Relaxed crystal structures

VO (P63/mmc), relaxed in HSE06+D3:
{"group": "P6_3/mmc", "cell": {"a": 2.893, "c": 5.208}, "sites": [["V", "2a", 0, 0, 0], ["O", "2c", "1/3", "2/3", 0.25]]}

VO (Cmcm), relaxed in r2SCAN+U+rVV10:
{"group": "Cmcm", "cell": {"a": 2.901, "b": 5.173, "c": 5.264}, "sites": [["V", "4a", 0, 0, 0], ["O", "4c", 0, 0.3279, 0.25]]}

VO (Pm-3m), relaxed in r2SCAN+U+rVV10:
{"group": "Pm-3m", "cell": {"a": 3.976}, "sites": [["V", "3c", 0, 0.5, 0.5], ["O", "3d", 0.5, 0, 0]]}
